Relaxed structures from a DFT study of interstitial H in amorphous In-Ga-Zn oxide (In:Ga:Zn = 5:1:3)

They can include metastable forms and reference structures, such as a clean host or a free molecule. Learned potentials proposed many of the starting structures, and made any amorphous part.

A periodic cell (Ga8HIn40O96Zn24, charge +1), relaxed in HSE06:
169
Lattice="12.8931 0 0 0 12.8931 0 0 0 12.8931" pbc="T T T"
O 3.84 4.05 0.045
In 1.036 10.553 0.04
In 5.7 10.242 0.177
In 6.375 6.818 0.334
O 11.454 1.402 0.393
Zn 2.687 5.605 0.523
O 1.396 2.554 0.595
O 8.79 12.548 0.597
Zn 0.212 4.095 0.704
O 4.253 6.878 0.75
O 4.721 11.984 0.661
O 1.94 12.283 0.79
O 6.028 1.958 1.03
H 11.164 6.573 1.106
O 8.301 7.196 1.134
O 0.112 9.15 1.113
Zn 7.957 1.379 1.244
O 6.927 4.816 1.247
In 3.323 2.381 1.331
O 9.362 2.797 1.291
In 9.08 4.925 1.298
O 0.956 5.75 1.45
O 7.232 10.115 1.566
O 10.71 6.206 1.898
Zn 0.92 7.613 1.892
O 4.562 9.57 1.858
O 9.934 9.345 1.999
In 8.812 11.294 2.251
In 11.089 1.807 2.444
Ga 4.202 7.826 2.388
In 3.619 11.894 2.355
O 12.219 3.702 2.505
Zn 11.787 9.507 2.577
O 3.811 1.022 2.813
O 2.647 3.647 2.889
O 2.482 7.822 2.979
O 7.376 0.909 3.106
Zn 5.614 1.635 3.063
O 5.445 6.645 3.115
In 9.025 7.656 3.127
O 0.092 1.093 3.231
O 10.016 12.831 3.218
In 6.652 5.009 3.311
In 12.199 5.664 3.35
O 8.709 5.396 3.424
In 6.178 9.86 3.382
O 12.451 7.769 3.464
In 0.916 2.976 3.693
O 2.289 11.21 3.831
O 5.499 3.435 3.946
O 5.18 11.636 3.975
O 10.176 2.433 4.24
Zn 3.724 4.314 4.234
O 11.966 10.701 4.152
O 8.094 10.846 4.202
Ga 8.638 1.412 4.286
O 7.31 8.213 4.294
O 4.601 8.766 4.331
Zn 2.762 9.391 4.283
In 0.506 12.354 4.422
O 0.975 5.312 4.623
Zn 2.113 6.828 4.644
Ga 5.444 7.224 4.996
O 10.056 8.201 4.953
In 9.427 4.224 5.083
In 10.263 11.893 5.095
O 11.219 5.224 5.184
O 3.822 6.082 5.277
In 12.224 8.71 5.328
Zn 6.748 12.164 5.259
O 7.852 2.879 5.399
O 6.563 5.606 5.448
O 1.501 8.5 5.508
In 3.687 12.06 5.458
O 8.486 0.217 5.705
O 1.975 0.261 5.746
O 0.741 2.93 5.801
In 8.306 9.335 5.81
O 11.932 12.887 5.987
O 3.735 3.51 6.108
In 5.952 3.606 6.091
O 5.232 0.286 6.237
Zn 2.426 2.049 6.442
Zn 10.185 6.775 6.36
In 0.153 5.201 6.561
O 3.63 10.309 6.626
In 12.078 2.005 6.732
O 5.74 7.941 6.749
O 6.766 10.654 6.736
O 9.585 10.773 6.734
Ga 3.574 5.215 6.929
O 12.583 10.048 6.905
O 9.063 5.249 6.958
O 12.035 7.109 6.981
Zn 8.257 1.652 7.052
In 7.191 6.426 7.315
In 1.735 9.52 7.285
Ga 5.261 9.658 7.272
O 10.151 2.234 7.425
O 8.673 7.99 7.435
O 1.989 5.717 7.624
O 6.379 2.366 7.693
Zn 12.692 12.018 7.664
O 5.236 5.115 7.758
Ga 5.02 1.073 7.869
Zn 10.913 10.131 7.942
Zn 8.099 11.64 7.962
O 3.24 1.494 8.147
O 12.213 3.996 8.069
O 12.876 1.114 8.471
In 10.047 4.058 8.544
O 1.442 11.307 8.546
O 8.439 0.562 8.723
Zn 11.657 7.285 8.873
O 2.139 8.431 8.966
O 5.061 9.807 9.127
O 11.294 11.731 9.098
In 1.931 0.341 9.236
In 10.518 0.77 9.245
O 5.726 0.436 9.415
O 8.104 3.978 9.438
O 6.938 6.844 9.351
O 10.794 8.926 9.407
In 8.714 8.632 9.462
O 8.098 10.582 9.598
O 10.348 5.835 9.728
In 2.053 6.358 9.715
In 7.069 2.097 9.78
In 5.403 5.213 9.824
In 0.114 3.229 9.973
Zn 5.518 8.163 10.017
Zn 5.33 11.553 9.962
O 10.872 2.681 10.148
O 2.009 4.231 10.083
In 2.32 10.082 10.148
O 12.864 6.618 10.205
O 4.088 6.749 10.258
O 3.275 11.969 10.369
O 5.213 3.266 10.527
In 8.38 5.685 10.686
Zn 11.548 10.528 10.687
O 1.335 1.601 10.828
O 0.343 9.534 11.122
O 9.806 0.401 11.181
In 3.154 2.932 11.17
O 8.64 7.711 11.294
In 8.448 11.716 11.342
Ga 11.307 5.626 11.358
O 6.516 5.439 11.65
Ga 0.218 7.771 11.694
O 6.404 11.777 11.658
O 7.678 2.273 11.787
O 12.393 4.23 11.794
In 9.869 2.489 12.044
O 1.893 7.031 11.979
O 5.704 8.476 11.985
O 10.026 10.419 12.016
Zn 3.622 7.988 12.114
O 2.948 9.859 12.132
O 9.681 4.782 12.164
O 12.519 11.955 12.19
Zn 3.299 12.367 12.231
O 3.874 1.363 12.317
O 11.448 7.222 12.41
Zn 5.712 0.524 12.638
In 6.054 3.574 12.595
In 0.552 0.87 12.757
Zn 10.712 12.47 12.773
In 9.686 8.52 12.889

A periodic cell (Ga8HIn40O96Zn24, charge -1), relaxed in r2SCAN:
169
Lattice="12.8931 0 0 0 12.8931 0 0 0 12.8931" pbc="T T T"
Zn 6.34 0.343 0.033
In 9.747 8.403 0.033
O 3.826 4.109 0.069
In 5.705 10.204 0.095
In 6.352 6.775 0.334
O 11.449 1.374 0.439
Zn 2.674 5.624 0.543
O 1.407 2.582 0.602
O 4.874 12.054 0.614
Zn 0.211 4.115 0.709
O 4.24 6.909 0.742
O 2.058 12.301 0.723
O 8.191 12.75 0.686
O 8.234 7.163 1.125
O 0.163 9.226 1.054
O 5.964 1.98 1.234
O 6.933 4.759 1.239
In 3.358 2.346 1.362
In 9.125 4.975 1.366
H 10.783 11.613 1.446
O 9.351 2.8 1.461
O 0.958 5.765 1.467
O 7.256 10.075 1.499
Zn 7.898 1.529 1.703
Zn 0.891 7.645 1.81
O 4.53 9.633 1.811
O 10.559 6.342 2.032
O 9.93 9.279 1.978
In 8.903 11.311 2.059
In 3.66 11.825 2.26
Ga 4.194 7.868 2.372
In 11.093 1.829 2.518
O 12.167 3.734 2.48
Zn 11.784 9.572 2.47
O 3.713 0.943 2.906
O 2.67 3.658 2.877
O 2.461 7.85 2.937
O 5.409 6.626 3.095
In 9.122 7.585 3.114
O 0.111 1.149 3.245
Zn 5.478 1.595 3.24
O 9.854 0.195 3.318
In 6.604 4.963 3.286
In 12.101 5.754 3.267
In 6.249 9.863 3.321
O 12.491 7.856 3.413
O 7.254 0.964 3.497
O 8.624 5.304 3.508
In 0.894 3.086 3.697
O 2.298 11.212 3.795
O 5.236 11.625 3.918
O 5.444 3.43 4.014
O 11.936 10.736 4.078
O 8.268 10.882 4.113
Zn 3.696 4.359 4.241
O 7.326 8.208 4.255
O 4.617 8.776 4.264
Zn 2.766 9.399 4.277
In 0.496 12.361 4.393
Ga 8.744 1.414 4.493
O 0.922 5.306 4.543
O 10.378 2.433 4.59
Zn 2.062 6.824 4.568
Ga 5.444 7.229 4.963
O 10.073 8.219 4.978
In 10.21 11.808 5.016
Zn 6.771 12.28 5.11
In 9.421 4.263 5.156
O 11.196 5.312 5.189
O 3.785 6.112 5.259
In 12.212 8.732 5.285
In 3.677 12.125 5.347
O 7.888 2.881 5.519
O 6.53 5.613 5.45
O 1.503 8.493 5.479
O 1.928 0.262 5.757
O 0.657 2.96 5.819
In 8.303 9.331 5.773
O 8.487 0.17 5.889
O 11.871 12.842 5.934
O 5.204 0.395 6.125
O 3.667 3.514 6.107
In 5.934 3.596 6.115
Zn 2.327 2.067 6.447
Zn 10.181 6.809 6.407
In 0.102 5.19 6.522
O 3.626 10.357 6.541
In 11.882 1.983 6.554
O 6.747 10.691 6.626
O 5.721 7.963 6.72
O 9.603 10.722 6.721
Ga 3.539 5.223 6.907
O 12.581 10.087 6.855
O 9.06 5.26 7.033
O 12.05 7.14 6.974
Zn 8.203 1.63 7.202
In 1.731 9.554 7.24
Ga 5.252 9.7 7.199
In 7.169 6.427 7.306
O 8.665 7.973 7.408
O 10.08 2.17 7.565
O 1.943 5.732 7.562
Zn 12.659 12.04 7.626
O 6.347 2.355 7.73
O 5.205 5.112 7.743
Ga 4.959 1.066 7.814
Zn 10.922 10.094 7.929
Zn 8.128 11.656 7.85
O 3.188 1.501 8.117
O 12.133 4.027 8.074
O 12.79 1.116 8.39
O 1.431 11.315 8.521
In 10.003 4.029 8.617
O 8.431 0.482 8.904
Zn 11.658 7.226 8.864
O 2.208 8.439 8.893
O 4.998 9.807 9.07
O 11.285 11.69 9.098
In 1.864 0.358 9.227
O 5.679 0.385 9.329
In 10.571 0.757 9.323
O 6.935 6.832 9.35
O 10.82 8.883 9.386
O 8.102 10.509 9.44
O 8.036 3.94 9.49
In 8.735 8.559 9.463
In 2.076 6.366 9.644
In 6.978 2.041 9.837
In 5.409 5.171 9.82
O 10.336 5.813 9.781
In 0.078 3.276 9.938
Zn 5.336 11.529 9.924
O 2.019 4.239 10.001
Zn 5.523 8.165 9.951
O 0.035 6.602 10.117
In 2.428 10.094 10.083
O 4.1 6.742 10.216
O 10.832 2.661 10.257
O 3.274 12.026 10.358
O 5.176 3.229 10.519
In 8.358 5.637 10.749
Zn 11.595 10.47 10.66
O 1.288 1.65 10.797
O 0.419 9.518 11.05
In 3.094 2.982 11.203
In 8.503 11.649 11.156
O 9.905 0.278 11.336
O 8.639 7.661 11.313
Ga 11.262 5.593 11.438
O 6.471 11.635 11.538
Ga 0.244 7.75 11.607
O 6.476 5.371 11.66
O 7.581 2.147 11.85
O 12.462 4.277 11.788
O 5.713 8.422 11.915
O 1.909 7.011 11.968
Zn 3.648 7.939 12.038
O 10.02 10.35 11.951
O 12.668 11.982 12.014
O 3.077 9.834 12.068
In 9.797 2.342 12.175
O 9.677 4.697 12.215
Zn 3.509 12.536 12.18
O 11.474 7.255 12.281
O 3.901 1.494 12.36
In 5.979 3.485 12.645
In 0.572 0.894 12.743
In 1.159 10.573 12.834
Zn 10.883 12.275 12.852

A periodic cell (Ga8HIn40O96Zn24, charge -1), relaxed in HSE06:
169
Lattice="12.8931 0 0 0 12.8931 0 0 0 12.8931" pbc="T T T"
In 9.737 8.392 0.023
Zn 6.287 0.298 0.058
O 3.835 4.088 0.07
In 5.718 10.184 0.127
In 6.355 6.768 0.301
O 11.45 1.382 0.428
Zn 2.691 5.627 0.52
O 1.376 2.582 0.605
O 4.835 12.007 0.62
O 8.172 12.703 0.647
Zn 0.203 4.133 0.721
O 4.26 6.903 0.746
O 2.029 12.297 0.743
O 8.223 7.166 1.105
O 0.172 9.228 1.1
O 5.996 1.965 1.164
O 6.921 4.77 1.24
In 3.312 2.359 1.347
O 9.361 2.812 1.4
In 9.107 4.977 1.359
O 0.986 5.766 1.449
H 10.753 11.597 1.432
O 7.255 10.086 1.524
Zn 7.925 1.52 1.627
Zn 0.885 7.63 1.841
O 4.553 9.599 1.824
O 9.926 9.26 1.969
O 10.537 6.323 2.056
In 8.901 11.31 2.071
In 3.652 11.851 2.276
Ga 4.199 7.851 2.38
In 11.085 1.839 2.5
O 12.167 3.75 2.492
Zn 11.77 9.561 2.495
O 3.747 0.967 2.851
O 2.647 3.625 2.908
O 2.47 7.841 2.949
O 5.387 6.617 3.132
In 9.112 7.591 3.103
Zn 5.503 1.638 3.181
O 9.865 0.169 3.289
O 0.089 1.161 3.26
In 6.598 4.986 3.287
In 12.063 5.746 3.308
In 6.243 9.855 3.334
O 7.268 0.992 3.425
O 12.485 7.834 3.443
O 8.604 5.308 3.505
In 0.866 3.09 3.71
O 2.307 11.219 3.792
O 5.229 11.618 3.922
O 5.459 3.448 4.011
O 11.945 10.747 4.096
O 8.268 10.888 4.112
Zn 3.698 4.337 4.247
O 7.352 8.224 4.242
O 4.621 8.776 4.282
Zn 2.766 9.396 4.26
Ga 8.722 1.423 4.441
In 0.499 12.377 4.388
O 10.284 2.473 4.451
O 0.894 5.312 4.564
Zn 2.045 6.825 4.582
Ga 5.403 7.214 4.988
O 10.085 8.216 4.976
In 10.218 11.846 5.014
In 9.397 4.26 5.146
Zn 6.777 12.257 5.128
O 11.185 5.277 5.212
O 3.761 6.098 5.273
In 12.221 8.737 5.298
In 3.69 12.096 5.366
O 7.872 2.887 5.53
O 6.519 5.619 5.468
O 1.508 8.511 5.488
O 1.956 0.259 5.72
O 8.493 0.19 5.84
O 0.675 2.954 5.825
In 8.329 9.341 5.756
O 11.889 12.863 5.934
O 3.688 3.505 6.111
In 5.94 3.61 6.124
O 5.208 0.346 6.157
Zn 2.364 2.049 6.435
Zn 10.184 6.801 6.39
In 0.102 5.19 6.54
O 3.64 10.35 6.56
O 6.773 10.676 6.627
In 11.974 1.97 6.652
O 5.716 7.954 6.722
O 9.611 10.743 6.701
Ga 3.537 5.206 6.916
O 12.597 10.07 6.87
O 9.06 5.269 7.023
O 12.048 7.125 6.973
Zn 8.231 1.648 7.162
In 1.753 9.553 7.25
Ga 5.275 9.695 7.201
In 7.18 6.445 7.301
O 8.653 7.999 7.414
O 10.128 2.192 7.529
O 1.947 5.713 7.582
Zn 12.666 12.025 7.634
O 6.336 2.358 7.727
Ga 4.977 1.056 7.827
O 5.193 5.103 7.751
Zn 10.921 10.107 7.917
Zn 8.139 11.652 7.873
O 3.201 1.474 8.118
O 12.171 4.01 8.098
O 12.827 1.076 8.407
O 1.441 11.318 8.521
In 10.028 4.028 8.6
O 8.445 0.529 8.845
Zn 11.66 7.228 8.867
O 2.212 8.463 8.913
O 5.072 9.806 9.059
O 11.281 11.699 9.095
In 1.88 0.358 9.236
O 5.701 0.389 9.345
In 10.547 0.746 9.329
O 6.929 6.81 9.338
O 10.814 8.887 9.366
O 8.075 3.937 9.463
In 8.738 8.592 9.46
O 8.157 10.548 9.483
In 2.085 6.373 9.651
In 7.001 2.053 9.815
In 5.405 5.175 9.814
O 10.352 5.798 9.773
Zn 5.32 11.53 9.935
In 0.092 3.304 9.982
O 2.026 4.25 10.046
Zn 5.511 8.155 9.95
O 0.054 6.619 10.108
In 2.34 10.108 10.116
O 10.852 2.641 10.245
O 4.1 6.731 10.211
O 3.258 12.008 10.364
O 5.187 3.238 10.523
In 8.36 5.637 10.711
Zn 11.553 10.459 10.655
O 1.291 1.658 10.791
O 0.38 9.523 11.077
In 3.119 2.976 11.197
O 9.879 0.275 11.326
O 8.651 7.656 11.281
In 8.484 11.638 11.251
Ga 11.234 5.603 11.448
O 6.492 5.369 11.643
Ga 0.245 7.744 11.602
O 6.448 11.606 11.559
O 7.627 2.204 11.805
O 12.433 4.291 11.797
O 5.7 8.426 11.923
O 1.914 7.025 11.955
O 10.003 10.326 11.96
O 12.67 11.993 12.03
In 9.806 2.365 12.144
Zn 3.637 7.968 12.067
O 3.01 9.842 12.079
O 9.658 4.729 12.208
Zn 3.469 12.511 12.197
O 11.471 7.26 12.278
O 3.849 1.475 12.366
In 6.006 3.49 12.626
In 0.572 0.9 12.732
Zn 10.887 12.308 12.848
In 1.119 10.577 12.871

A periodic cell (Ga8HIn40O96Zn24, charge -1), relaxed in r2SCAN:
169
Lattice="12.8931 0 0 0 12.8931 0 0 0 12.8931" pbc="T T T"
O 3.89 4.063 0.048
Zn 10.906 12.288 0.035
In 9.809 8.397 0.11
In 5.676 10.245 0.161
O 11.511 1.384 0.391
In 6.39 6.826 0.364
O 1.462 2.598 0.485
Zn 2.72 5.611 0.493
O 8.706 12.546 0.622
Zn 0.254 4.122 0.707
O 4.263 6.891 0.723
O 4.745 12.016 0.668
O 1.962 12.292 0.777
O 5.994 1.965 1.076
O 0.129 9.235 1.122
O 8.247 7.236 1.173
Zn 7.919 1.347 1.299
In 3.355 2.374 1.342
O 9.349 2.745 1.311
O 6.984 4.795 1.262
In 9.162 4.925 1.4
O 1.013 5.779 1.369
H 11.478 11.586 1.474
O 7.203 10.129 1.565
O 4.512 9.592 1.847
Zn 0.784 7.619 1.854
O 10.557 6.355 2.013
O 9.931 9.357 2.063
In 8.836 11.265 2.248
Zn 11.757 10.064 2.321
In 3.608 11.858 2.342
In 11.098 1.801 2.435
O 12.188 3.741 2.449
Ga 4.172 7.827 2.366
O 3.768 0.997 2.857
O 2.634 3.667 2.852
O 2.436 7.839 2.91
Zn 5.566 1.617 3.124
O 5.412 6.627 3.097
O 7.302 0.861 3.153
In 9.132 7.585 3.158
O 0.11 1.176 3.267
In 6.661 4.988 3.328
In 12.023 5.701 3.329
O 9.924 12.891 3.275
In 6.188 9.836 3.379
O 12.523 7.725 3.482
O 8.682 5.307 3.558
In 0.881 3.107 3.735
O 5.428 3.441 3.92
O 2.266 11.227 3.853
O 5.178 11.617 3.976
O 10.16 2.445 4.204
Zn 3.699 4.383 4.185
Zn 2.724 9.382 4.221
O 11.952 10.773 4.167
O 8.09 10.861 4.227
Ga 8.64 1.388 4.258
O 7.313 8.19 4.313
O 4.572 8.767 4.311
In 0.492 12.417 4.443
Zn 1.997 6.818 4.528
O 0.916 5.257 4.554
Ga 5.415 7.226 4.98
O 10.065 8.242 5.017
In 10.228 11.908 5.125
In 9.43 4.139 5.241
O 3.747 6.116 5.237
In 12.208 8.777 5.215
Zn 6.742 12.197 5.231
O 7.76 2.854 5.341
O 11.199 5.221 5.251
In 3.675 12.078 5.439
O 6.485 5.62 5.46
O 1.5 8.498 5.469
O 8.471 0.234 5.744
O 1.947 0.26 5.822
In 8.286 9.357 5.827
O 0.726 2.944 5.863
O 11.89 0.039 6.014
O 3.691 3.527 6.078
In 5.903 3.595 6.076
O 5.219 0.379 6.154
Zn 10.191 6.804 6.384
Zn 2.418 2.065 6.451
In 0.126 5.214 6.546
O 3.634 10.351 6.647
O 5.7 7.968 6.749
In 11.998 2.054 6.755
O 6.755 10.716 6.78
O 9.579 10.79 6.779
Ga 3.548 5.24 6.89
O 12.58 10.066 6.86
Zn 8.266 1.707 7.036
O 10.034 2.649 7.046
O 9.011 5.349 7.012
O 12.047 7.132 6.987
In 1.725 9.511 7.245
In 7.172 6.47 7.312
Ga 5.256 9.692 7.283
O 8.641 8.063 7.483
O 1.963 5.729 7.585
Zn 12.68 11.992 7.635
O 6.393 2.386 7.71
O 5.2 5.118 7.741
Ga 5.046 1.067 7.842
Zn 10.918 10.042 7.912
Zn 8.144 11.708 8.005
O 12.209 4.006 8.106
O 3.267 1.495 8.152
O 12.756 1.086 8.498
O 1.45 11.306 8.524
In 10.009 4.094 8.578
O 8.636 0.661 8.705
Zn 11.66 7.23 8.876
O 2.223 8.428 8.908
O 11.325 11.616 9.084
In 1.925 0.33 9.224
O 5.026 9.803 9.153
O 5.88 0.347 9.288
In 10.673 0.654 9.417
O 6.95 6.848 9.369
O 10.816 8.882 9.41
O 8.051 4.014 9.474
In 8.721 8.666 9.525
O 8.117 10.643 9.647
In 2.116 6.362 9.665
In 7.114 2.08 9.782
In 5.449 5.163 9.806
O 10.356 5.831 9.774
In 0.131 3.298 9.966
Zn 5.54 8.144 9.999
Zn 5.417 11.532 9.959
O 10.824 2.661 10.125
O 2.067 4.245 10.052
O 0.041 6.556 10.121
In 2.447 10.086 10.086
O 4.142 6.727 10.226
O 3.346 12.009 10.333
O 5.251 3.212 10.526
In 8.384 5.711 10.745
Zn 11.598 10.455 10.677
O 1.356 1.647 10.76
O 0.425 9.49 11.049
In 3.167 2.938 11.184
O 9.942 0.301 11.32
Ga 11.281 5.602 11.436
O 8.662 7.721 11.357
In 8.508 11.666 11.485
Ga 0.273 7.725 11.591
O 6.503 5.437 11.666
O 6.421 11.794 11.656
O 7.684 2.19 11.809
O 12.396 4.206 11.799
O 1.961 7.029 11.902
O 12.695 12.004 11.89
O 5.712 8.48 11.956
In 9.893 2.414 12.097
Zn 3.66 7.993 12.075
O 3.034 9.89 12.099
O 10.112 10.342 12.054
O 9.685 4.751 12.208
Zn 3.334 12.362 12.212
O 3.905 1.353 12.309
O 11.511 7.249 12.294
Zn 5.764 0.536 12.646
In 6.089 3.57 12.62
In 0.597 0.885 12.697
In 1.063 10.566 12.841

A periodic cell (Ga8HIn40O96Zn24, charge -1), relaxed in HSE06:
169
Lattice="12.8931 0 0 0 12.8931 0 0 0 12.8931" pbc="T T T"
O 3.906 4.038 0.049
Zn 10.887 12.325 0.029
In 9.78 8.409 0.083
In 5.729 10.245 0.185
In 6.403 6.831 0.303
O 11.511 1.403 0.393
Zn 2.755 5.62 0.441
O 1.445 2.61 0.461
O 8.729 12.538 0.622
Zn 0.254 4.141 0.722
O 4.296 6.884 0.72
O 4.716 11.969 0.661
O 1.929 12.313 0.787
O 6.037 1.954 1.025
O 8.238 7.257 1.146
O 0.138 9.237 1.178
Zn 7.951 1.352 1.28
In 3.309 2.39 1.332
O 9.367 2.768 1.285
O 6.975 4.82 1.258
O 1.057 5.789 1.308
In 9.145 4.932 1.401
H 11.503 11.617 1.472
O 7.223 10.15 1.583
O 4.575 9.532 1.837
Zn 0.788 7.598 1.877
O 9.932 9.362 2.044
O 10.539 6.341 2.051
Zn 11.739 10.101 2.317
In 8.842 11.277 2.256
In 3.609 11.903 2.347
In 11.103 1.818 2.431
Ga 4.19 7.798 2.372
O 12.199 3.754 2.471
O 3.806 1.026 2.802
O 2.615 3.635 2.883
O 2.457 7.83 2.913
O 7.318 0.889 3.132
Zn 5.594 1.669 3.075
In 9.132 7.605 3.138
O 5.36 6.593 3.159
O 0.097 1.189 3.284
In 6.66 5.018 3.33
O 9.937 12.886 3.276
In 11.979 5.676 3.383
In 6.194 9.823 3.382
O 12.591 7.645 3.548
O 8.669 5.295 3.559
In 0.866 3.111 3.767
O 2.28 11.231 3.826
O 5.45 3.463 3.923
O 5.168 11.607 3.962
O 10.127 2.466 4.163
Zn 3.706 4.372 4.187
Zn 2.739 9.38 4.196
O 11.974 10.777 4.171
O 8.086 10.87 4.217
Ga 8.635 1.391 4.255
O 7.365 8.205 4.27
O 4.589 8.771 4.329
In 0.507 12.425 4.43
Zn 1.94 6.825 4.526
O 0.897 5.232 4.591
Ga 5.332 7.195 5.02
O 10.1 8.236 5.002
In 10.25 11.931 5.121
In 9.414 4.133 5.244
In 12.229 8.788 5.209
Zn 6.752 12.178 5.239
O 11.189 5.184 5.281
O 3.696 6.105 5.263
O 7.76 2.852 5.365
In 3.693 12.047 5.443
O 6.469 5.625 5.475
O 1.517 8.53 5.474
O 8.487 0.238 5.732
O 1.98 0.246 5.775
In 8.315 9.357 5.793
O 0.728 2.916 5.882
O 11.909 0.042 5.998
O 3.704 3.508 6.073
In 5.91 3.603 6.086
O 5.226 0.326 6.185
Zn 2.434 2.04 6.439
Zn 10.209 6.792 6.364
In 0.128 5.202 6.576
O 5.694 7.954 6.747
O 3.654 10.348 6.663
O 9.603 10.786 6.742
In 12.015 2.039 6.783
O 6.786 10.694 6.756
Ga 3.532 5.204 6.902
O 12.597 10.046 6.866
Zn 8.284 1.706 7.034
O 10.064 2.655 7.037
O 9.015 5.355 7.009
O 12.052 7.103 6.999
In 1.752 9.52 7.25
In 7.186 6.484 7.295
Ga 5.288 9.687 7.277
O 8.625 8.082 7.468
O 1.962 5.697 7.62
Zn 12.662 11.981 7.638
O 6.386 2.373 7.707
O 5.187 5.084 7.735
Ga 5.051 1.051 7.852
Zn 10.925 10.029 7.895
Zn 8.18 11.691 7.993
O 3.265 1.464 8.145
O 12.231 3.99 8.134
O 12.738 1.037 8.493
O 1.436 11.317 8.523
In 10.028 4.085 8.572
O 8.652 0.663 8.695
Zn 11.665 7.219 8.887
O 2.211 8.464 8.932
O 5.124 9.799 9.132
O 11.295 11.608 9.079
In 1.919 0.333 9.226
O 5.872 0.359 9.317
O 6.947 6.82 9.346
In 10.676 0.65 9.428
O 10.795 8.867 9.389
O 8.081 3.999 9.453
In 8.71 8.674 9.505
O 8.162 10.653 9.647
In 2.128 6.378 9.678
In 7.124 2.081 9.771
In 5.45 5.148 9.786
O 10.366 5.812 9.778
In 0.139 3.344 10.01
Zn 5.504 8.122 9.987
Zn 5.392 11.531 9.968
O 10.843 2.654 10.13
O 2.067 4.264 10.118
O 0.059 6.568 10.132
In 2.309 10.109 10.129
O 4.148 6.692 10.18
O 3.312 11.986 10.329
O 5.253 3.213 10.53
O 1.344 1.661 10.74
In 8.381 5.704 10.707
Zn 11.542 10.437 10.665
O 0.364 9.5 11.087
In 3.181 2.927 11.187
O 9.923 0.315 11.314
O 8.649 7.716 11.323
Ga 11.247 5.616 11.459
In 8.505 11.679 11.479
O 6.513 5.427 11.642
Ga 0.269 7.723 11.599
O 6.425 11.782 11.67
O 7.718 2.237 11.773
O 12.362 4.226 11.817
O 1.985 7.087 11.881
O 12.685 12.027 11.895
O 5.679 8.501 11.952
O 10.08 10.337 12.049
In 9.896 2.439 12.081
O 2.935 9.941 12.123
O 9.657 4.784 12.212
Zn 3.639 8.088 12.163
Zn 3.297 12.319 12.218
O 3.865 1.331 12.313
O 11.498 7.264 12.297
In 6.111 3.572 12.609
Zn 5.709 0.515 12.652
In 0.588 0.901 12.686
In 0.991 10.595 12.891
